Relaxed structures from a DFT study of a free-standing 1.88 nm thick (110) film of Nb (Im-3m); 8 atomic layers

They can include metastable forms, forms that only their symmetry keeps from distorting, and reference structures, such as a clean host or a free molecule. Many lattices were held, and may come from another functional.

A film (8 Nb atoms), relaxed in PBEsol:
8
Lattice="2.8751 0 0 -0.9584 2.7107 0 0 0 31.4" pbc="T T F"
Nb 0.958 1.355 7.794
Nb 0 0 9.986
Nb 0.958 1.355 12.287
Nb 0 0 14.558
Nb 0.958 1.355 16.842
Nb 0 0 19.113
Nb 0.958 1.355 21.414
Nb 0 0 23.606

A film (8 Nb atoms), relaxed in r2SCAN:
8
Lattice="2.8751 0 0 -0.9584 2.7107 0 0 0 31.4" pbc="T T F"
Nb 0.958 1.355 7.587
Nb 0 0 9.834
Nb 0.958 1.355 12.182
Nb 0 0 14.527
Nb 0.958 1.355 16.873
Nb 0 0 19.218
Nb 0.958 1.355 21.566
Nb 0 0 23.813
